Relaxed structures from a DFT study of a Si dangling bond (backed by two Ge and one Si) near the interface of HfO2/SiO2 on Si0.75Ge0.25(001) strained to Si

They can include metastable forms and reference structures, such as a clean host or a free molecule. Learned potentials proposed many of the starting structures, and made any amorphous part.

A reaction's end (Ge22H4Hf33O130Si100, charge -1, net moment 1 μB), relaxed in r2SCAN:
289
Lattice="10.8885 0 0 0 10.8885 0 1.0626 -0.3853 38.1647" pbc="T T T"
O 2.84 2.77 0.07
O 8.31 8.136 0.119
Si 4.045 3.867 0.237
Si 9.473 9.274 0.216
Si 1.594 1.753 0.34
Si 1.997 7.064 0.31
Si 4.069 9.392 0.297
Si 7.204 6.985 0.416
Si 7.499 1.806 0.506
Si 9.138 3.571 0.504
Si 0.241 8.142 1.512
Ge 2.825 0.06 1.554
Si 8.512 0.054 1.647
Si 5.672 2.779 1.619
Si 3.068 5.511 1.65
Ge 5.588 8.184 1.644
Ge 8.299 5.393 1.746
Ge 0.067 2.757 1.777
Si 4.292 1.379 2.95
Ge 1.556 4.215 3.012
Si 9.807 6.792 2.974
Si 1.517 9.525 2.983
Ge 7.019 9.617 2.987
Si 6.91 4.094 3.147
Si 4.334 6.809 3.123
Si 9.766 1.293 3.187
Si 5.609 0.047 4.382
Ge 2.931 2.736 4.368
Si 8.344 2.715 4.429
Si 0.198 5.512 4.444
Si 2.91 8.203 4.376
Ge 8.402 8.159 4.36
Si 0.258 -0.044 4.476
Si 5.646 5.478 4.521
Si 1.585 1.367 5.813
Si 6.973 1.373 5.761
Si 4.257 4.109 5.794
Si 9.73 4.099 5.786
Si 7.037 6.83 5.834
Si 1.564 6.859 5.764
Si 9.743 9.521 5.784
Si 4.282 9.554 5.777
Ge 8.355 0.006 7.136
Ge 5.609 2.72 7.148
Si 2.964 0.047 7.168
Si 0.204 2.734 7.157
Ge 2.904 5.485 7.163
Si 8.408 5.477 7.171
Si 5.653 8.196 7.164
Ge 11.067 8.151 7.176
Si 9.736 1.371 8.525
Si 1.538 4.107 8.547
Ge 6.997 4.125 8.543
Si 4.316 6.82 8.545
Ge 1.569 9.572 8.548
Si 4.292 1.372 8.59
Si 9.722 6.799 8.602
Si 7.004 9.538 8.56
Si 5.688 0.028 9.927
Si 11.032 0.007 9.906
Ge 8.357 2.698 9.944
Si 2.947 2.797 9.894
Si 11.092 5.448 9.943
Si 5.628 5.473 9.94
Si 8.36 8.187 9.936
Ge 2.963 8.172 9.953
Si 1.55 1.399 11.127
Si 9.7 4.114 11.281
Si 1.558 6.803 11.325
Si 6.983 6.832 11.282
Si 9.692 9.548 11.348
Si 4.374 9.56 11.285
Si 6.999 1.339 11.392
Si 4.308 4.116 11.354
Ge 2.956 0.106 12.497
Ge 11.053 2.658 12.538
Si 2.975 5.533 12.697
Ge 8.332 5.475 12.681
Ge 5.679 8.188 12.743
Si 11.091 8.181 12.671
Si 8.335 -0.024 12.791
Si 5.657 2.729 12.75
Ge 1.56 4.07 13.88
Si 1.641 9.596 13.867
Si 4.284 1.329 14.067
Si 9.766 1.317 14.062
Si 6.982 4.102 14.148
Si 9.74 6.846 14.07
Si 4.233 6.908 14.183
Ge 7.033 9.521 14.344
Si 2.638 2.497 15.222
Si 10.913 5.209 15.223
Si 0.543 0.175 15.291
Si 8.708 2.971 15.309
Si 3.254 8.769 15.342
Si 5.84 5.753 15.437
Si 5.048 10.415 15.387
Si 8.25 7.829 15.617
O 1.566 1.372 15.747
O 9.813 4.1 15.807
O 7.059 6.746 15.893
H 0.788 5.819 16.333
O 3.067 3.292 16.578
O 8.163 2.202 16.653
O 11.182 10.245 16.704
H 5.287 -0.043 16.797
O 2.469 8.645 16.82
O 5.126 5.388 16.865
O 8.894 8.066 17.123
Si 1.27 9.359 17.669
Si 2.593 3.372 18.117
O 6.466 3.529 18.086
Si 7.858 2.705 18.156
O 1.067 3.964 18.237
O 10.032 5.903 18.172
Si 5.311 4.644 18.274
Si 9.785 7.494 18.356
O 11.215 8.249 18.381
O 9.223 3.457 18.658
O 2.683 1.899 18.755
O 3.821 4.217 18.793
Si 10.501 4.478 18.805
O 1.955 10.258 18.836
O 7.473 1.474 19.11
O 5.939 5.574 19.45
Si 2.061 0.747 19.681
O 9.005 7.733 19.794
O 0.557 1.265 20.051
O 6.664 10.06 20.141
Si 7.531 0.535 20.407
O 10.724 4.717 20.382
O 9.123 0.236 20.618
O 2.918 0.56 21.037
Si 6.38 5.177 20.959
Si 10.387 1.02 21.219
O 7.824 4.521 21.238
Si 9.193 7.979 21.387
Hf 5.994 8.785 21.466
O 5.278 4.145 21.594
O 6.376 6.646 21.673
O 7.065 1.208 21.794
O 3.245 5.744 21.829
O 10.359 8.941 21.761
Hf 9.712 4.452 21.985
O 4.142 8.217 22.043
O 10.026 2.404 22.064
O 9.317 6.567 22.241
O 7.85 8.556 22.214
O 2.844 3.13 22.326
O 1.544 7.684 22.316
Si 3.884 4.351 22.353
O 11.046 0.27 22.501
Si 3.008 7.173 22.534
O 5.398 10.257 22.732
Hf 3.14 1.023 22.946
O 11.284 4.801 23.308
Hf 0.69 9.223 23.291
O 2.582 9.942 23.449
Hf 7.574 6.622 23.492
Hf 6.579 0.838 23.686
O 4.902 1.943 23.732
O 1.584 1.803 23.898
O 3.837 4.583 24.013
O 6.461 4.994 23.982
Hf 10.43 1.529 24.12
O 8.851 4.853 24.113
O 8.403 1.97 24.163
O 3.341 7.194 24.209
O 5.874 7.602 24.203
Hf 1.84 3.816 24.336
Hf 4.435 9.184 24.287
O 11.455 7.818 24.825
Hf 10.422 6.021 24.893
O 8.722 7.442 24.946
O 10.631 10.591 24.897
Hf 5.032 5.912 25.147
O 6.212 10.137 25.051
O 3.709 0.325 25.215
Hf 7.493 3.593 25.173
O 10.991 3.062 25.421
O 1.372 5.47 25.626
O 6.573 1.662 25.699
Hf 4.528 2.186 25.865
O 2.705 3.003 26.066
O 5.579 4.002 26.098
Hf 2.149 7.306 26.174
O 3.709 8.759 26.19
O 6.691 6.264 26.484
O 3.751 6.012 26.671
O 8.593 9.762 26.682
O 9.784 5.987 26.769
Hf 6.802 -0.252 26.916
Hf 8.29 7.58 26.942
O 1.449 0.765 27.013
O 1.274 9.11 27.03
Hf 10.512 10.408 26.952
O 7.989 3.748 27.064
Hf 3.016 10.464 27.063
O 9.917 1.442 27.195
Hf 0.932 2.704 27.319
O 4.693 0.883 27.509
O 6.491 8.805 27.718
Hf 6.502 4.907 28.052
O 1.936 6.893 28.233
O 9.967 7.939 28.177
O 7.26 1.126 28.349
O 10.382 3.905 28.361
Hf 8.869 2.486 28.537
O 2.231 3.783 28.482
O 4.892 3.676 28.63
Hf 3.376 5.46 28.658
O 8.017 6.164 28.707
Hf 9.949 5.846 28.909
O 5.218 6.385 29.008
O 2.763 9.711 29.029
O 10.612 10.325 29.036
Hf 0.827 8.502 29.14
Hf 5.589 1.874 29.357
O 0.915 1.859 29.509
Hf 5.759 8.322 29.549
O 7.292 3.461 29.561
O 5.404 10.479 29.819
O 3.719 1.499 30.048
O 11.058 6.928 30.273
O 9.269 1.871 30.431
Hf 2.348 2.961 30.361
O 2.893 5.106 30.543
O 7.374 8.196 30.528
Hf 10.891 0.481 30.746
Hf 3.601 10.355 30.68
O 9.53 4.656 30.895
O 4.396 8.463 31.048
O 0.908 9.351 31.049
O 5.841 2.498 31.394
Hf 7.919 3.234 31.554
O 1.939 0.847 31.758
O 1.044 3.676 31.814
Si 10.565 4.492 32.116
Si 7.702 8.394 32.098
O 3.493 3.371 32.229
O 7.063 4.921 32.227
Hf 11.155 7.86 32.308
O 9.871 0.087 32.437
O 2.382 7.202 32.419
O 9.162 7.831 32.36
O 7.455 9.942 32.47
Hf 2.502 5.173 32.623
Si 4.825 2.592 32.673
O 7.794 1.694 32.782
O 11.224 5.803 32.78
O 6.49 7.581 32.912
O 3.201 9.828 32.858
O 4.254 1.105 33.033
Si 8.398 0.237 33.084
Si 2.739 0.467 33.149
O 4.714 5.934 33.096
Hf 4.043 7.941 33.123
O 9.741 3.577 33.212
Si 6.364 5.927 33.247
O 5.432 3.31 34.005
O 11.181 8.716 34.093
O 1.914 0.773 34.464
O 2.432 5.183 34.581
O 8.25 0.055 34.705
O 7.174 5.828 34.658
Si 9.965 3.424 34.879
O 3.404 7.594 34.974
O 11.495 2.875 35.205
O 8.771 2.495 35.408
O 9.625 4.905 35.413
O 9.245 7.46 35.392
O 3.475 2.535 35.472
Si 5.103 2.79 35.538
Si 10.743 8.13 35.528
Si 1.944 1.954 35.591
Si 8.476 6.051 35.622
Si 2.427 6.433 35.609
Si 7.792 1.228 35.722
O 6.179 1.553 35.661
O 11.805 6.96 35.869
O 5.438 3.784 36.785
O 10.809 9.2 36.775
O 1.851 1.264 37.049
O 2.834 5.863 37.075
O 7.863 5.975 37.12
O 8.116 0.766 37.222
H 10.691 3.616 37.343
H 5.783 9.578 37.252
O 4.018 7.909 37.973

A reaction's end (Ge22H4Hf33O130Si100, charge -1, net moment 1 μB), relaxed in r2SCAN:
289
Lattice="10.8885 0 0 0 10.8885 0 1.0626 -0.3853 38.1647" pbc="T T T"
O 2.861 2.748 0.048
H 8.337 2.726 0.026
O 8.297 8.155 0.105
Si 4.051 3.858 0.22
Si 10.089 4.555 0.193
Si 9.483 9.264 0.205
Si 2.002 7.056 0.311
Si 4.074 9.411 0.308
Si 7.367 1.642 0.412
Si 1.585 1.775 0.366
Si 7.225 6.979 0.443
Si 0.249 8.133 1.504
Ge 2.829 0.082 1.566
Si 8.526 0.051 1.624
Si 5.68 2.763 1.594
Si 3.078 5.503 1.644
Ge 5.606 8.201 1.645
Ge 0.051 2.916 1.692
Ge 8.43 5.389 1.678
Si 4.307 1.391 2.957
Ge 1.61 4.186 3.019
Si 9.799 6.831 2.984
Si 1.52 9.535 2.967
Ge 7.049 9.622 2.986
Si 9.785 1.387 3.088
Si 6.998 4.097 3.05
Si 4.35 6.815 3.102
Si 0.261 0.023 4.417
Si 5.642 0.061 4.373
Si 8.369 2.735 4.404
Ge 2.987 2.756 4.399
Si 0.232 5.524 4.409
Si 2.924 8.213 4.363
Ge 8.439 8.206 4.388
Si 5.714 5.477 4.455
Si 7.005 1.397 5.746
Si 1.582 6.869 5.749
Si 1.605 1.386 5.796
Si 4.327 4.14 5.78
Si 9.761 4.12 5.761
Si 7.063 6.845 5.811
Si 4.304 9.564 5.758
Si 9.774 9.592 5.773
Ge 8.381 0.045 7.143
Ge 5.651 2.745 7.148
Si 0.23 2.757 7.149
Ge 2.942 5.507 7.146
Si 2.98 0.058 7.157
Si 8.435 5.493 7.159
Ge 0.205 8.186 7.154
Si 5.676 8.206 7.155
Si 9.76 1.404 8.531
Si 1.572 4.128 8.532
Ge 7.035 4.143 8.544
Si 4.337 6.842 8.544
Ge 1.595 9.585 8.544
Si 7.03 9.556 8.548
Si 4.314 1.393 8.572
Si 9.747 6.829 8.582
Si 5.708 0.046 9.923
Si 11.058 0.023 9.909
Si 2.968 2.812 9.893
Si 5.655 5.488 9.941
Si 11.12 5.472 9.934
Si 8.38 8.206 9.935
Ge 8.385 2.727 9.961
Ge 2.982 8.192 9.96
Si 1.573 1.418 11.132
Si 9.731 4.141 11.287
Si 1.579 6.822 11.328
Si 7.005 6.851 11.285
Si 4.393 9.583 11.288
Si 9.713 9.563 11.35
Si 7.019 1.36 11.393
Si 4.328 4.131 11.353
Ge 2.976 0.126 12.51
Ge 11.078 2.68 12.55
Si 2.992 5.545 12.705
Ge 8.354 5.498 12.692
Ge 5.698 8.207 12.75
Si 11.11 8.195 12.682
Si 8.351 -0.008 12.799
Si 5.675 2.745 12.76
Ge 1.581 4.087 13.9
Si 1.66 9.61 13.875
Si 4.303 1.347 14.083
Si 9.782 1.337 14.067
Si 9.758 6.866 14.088
Si 7.002 4.119 14.155
Si 4.251 6.923 14.189
Ge 7.048 9.538 14.354
Si 2.651 2.509 15.241
Si 10.929 5.224 15.243
Si 0.556 0.186 15.3
Si 8.721 2.985 15.323
Si 5.854 5.765 15.449
Si 3.268 8.78 15.356
Si 5.065 10.429 15.407
Si 8.26 7.845 15.632
O 1.581 1.38 15.758
O 9.827 4.113 15.818
O 7.071 6.76 15.906
H 0.801 5.832 16.357
O 3.074 3.299 16.598
O 8.168 2.213 16.661
O 11.189 10.25 16.708
H 5.299 -0.031 16.817
O 2.477 8.652 16.829
O 5.135 5.395 16.872
O 8.901 8.082 17.136
Si 1.276 9.365 17.677
Si 2.592 3.383 18.136
O 6.462 3.529 18.094
Si 7.858 2.71 18.166
O 1.066 3.974 18.248
O 10.033 5.912 18.18
Si 5.313 4.65 18.283
Si 9.788 7.503 18.37
O 11.221 8.255 18.39
O 9.221 3.466 18.666
O 2.68 1.912 18.777
O 3.821 4.232 18.805
Si 10.499 4.487 18.817
O 1.961 10.268 18.837
O 7.475 1.474 19.114
O 5.945 5.58 19.455
Si 2.056 0.752 19.693
O 9.004 7.74 19.802
O 11.437 1.262 20.055
O 6.655 10.061 20.148
Si 7.522 0.536 20.416
O 10.72 4.723 20.393
O 9.113 0.237 20.631
O 2.911 0.556 21.047
Si 6.376 5.179 20.967
Si 10.381 1.018 21.228
O 7.818 4.518 21.242
Si 9.184 7.981 21.398
Hf 5.985 8.787 21.475
O 5.268 4.148 21.593
O 6.372 6.649 21.678
O 7.048 1.21 21.799
O 3.233 5.743 21.825
O 10.35 8.943 21.77
Hf 9.705 4.45 21.996
O 4.134 8.214 22.04
O 10.02 2.403 22.07
O 9.306 6.567 22.245
O 7.841 8.56 22.223
O 2.837 3.125 22.328
O 1.535 7.683 22.316
Si 3.872 4.35 22.352
O 11.044 0.269 22.506
Si 2.999 7.171 22.533
O 5.379 10.261 22.737
Hf 3.131 1.018 22.956
O 11.278 4.799 23.313
Hf 0.681 9.219 23.299
Hf 7.567 6.622 23.501
O 2.574 9.936 23.456
Hf 6.562 0.837 23.692
O 4.886 1.942 23.745
O 1.576 1.8 23.904
O 3.824 4.586 24.009
O 6.455 4.993 23.978
Hf 10.421 1.523 24.129
O 8.845 4.847 24.115
O 8.393 1.962 24.165
O 3.333 7.192 24.207
O 5.865 7.601 24.206
Hf 1.832 3.813 24.342
Hf 4.425 9.179 24.293
O 11.447 7.807 24.827
Hf 10.413 6.013 24.905
O 10.617 10.581 24.898
O 8.716 7.433 24.957
O 6.208 10.133 25.049
Hf 5.024 5.905 25.147
O 3.702 0.318 25.219
Hf 7.485 3.587 25.174
O 10.981 3.057 25.424
O 1.365 5.461 25.634
O 6.564 1.653 25.704
Hf 4.525 2.177 25.89
O 2.702 2.991 26.063
O 5.57 3.992 26.084
Hf 2.142 7.296 26.179
O 3.7 8.755 26.194
O 6.684 6.248 26.483
O 3.743 6.001 26.667
O 8.586 9.744 26.69
O 9.777 5.972 26.777
Hf 6.802 -0.266 26.918
O 1.436 0.753 27.004
Hf 8.282 7.561 26.955
O 1.261 9.096 27.033
Hf 10.503 10.398 26.958
O 7.978 3.733 27.064
Hf 2.999 10.452 27.073
O 9.902 1.43 27.192
Hf 0.916 2.69 27.328
O 4.675 0.861 27.511
O 6.467 8.796 27.709
Hf 6.491 4.887 28.052
O 1.936 6.885 28.235
O 9.95 7.917 28.193
O 7.244 1.112 28.349
O 10.366 3.889 28.369
Hf 8.855 2.467 28.548
O 2.218 3.761 28.48
O 4.887 3.64 28.599
Hf 3.358 5.438 28.658
O 8.003 6.142 28.707
Hf 9.933 5.823 28.928
O 5.202 6.359 29.001
O 2.745 9.71 29.031
O 10.598 10.308 29.033
Hf 0.811 8.483 29.148
Hf 5.575 1.855 29.373
O 0.892 1.841 29.5
Hf 5.726 8.302 29.537
O 7.28 3.45 29.563
O 5.391 10.475 29.823
O 3.697 1.493 30.043
O 11.055 6.898 30.273
O 9.253 1.851 30.432
Hf 2.317 2.945 30.371
O 2.872 5.08 30.535
O 7.341 8.135 30.504
Hf 3.588 10.353 30.685
Hf 10.873 0.459 30.753
O 9.512 4.631 30.923
O 4.367 8.451 31.026
O 0.879 9.332 31.05
O 5.814 2.498 31.39
Hf 7.899 3.227 31.567
O 1.913 0.837 31.757
O 1.017 3.655 31.829
Si 7.676 8.367 32.069
O 3.464 3.356 32.222
Si 10.536 4.459 32.159
O 7.048 4.909 32.243
O 9.14 7.818 32.337
Hf 11.133 7.834 32.316
O 9.842 0.063 32.429
O 2.361 7.183 32.404
O 7.426 9.927 32.38
Hf 2.477 5.158 32.63
Si 4.797 2.584 32.672
O 7.761 1.67 32.765
O 11.197 5.779 32.803
O 3.18 9.817 32.838
O 6.471 7.57 32.906
Si 8.354 0.205 33.047
O 4.231 1.09 33.015
O 4.694 5.924 33.083
Hf 4.025 7.927 33.106
Si 2.716 0.454 33.152
O 9.71 3.535 33.247
Si 6.342 5.917 33.26
O 5.396 3.308 33.998
O 11.162 8.682 34.093
O 1.898 0.752 34.469
O 2.436 5.179 34.577
O 8.161 -0.023 34.651
O 7.136 5.828 34.677
Si 9.91 3.347 34.932
O 3.394 7.606 34.947
O 11.444 2.812 35.237
O 8.737 2.371 35.44
O 9.534 4.822 35.45
O 9.255 7.398 35.39
O 3.432 2.538 35.462
Si 5.061 2.774 35.529
Si 10.739 8.091 35.535
O 6.107 1.512 35.609
Si 1.914 1.922 35.618
Si 2.445 6.432 35.605
Si 7.703 1.126 35.697
Si 8.44 6.018 35.653
O 11.821 6.941 35.876
O 5.442 3.763 36.764
O 10.81 9.182 36.76
O 2.935 5.892 37.042
O 1.876 1.201 37.06
O 7.827 5.992 37.147
O 7.915 0.549 37.179
H 5.772 9.587 37.252
O 4.021 7.925 38.012
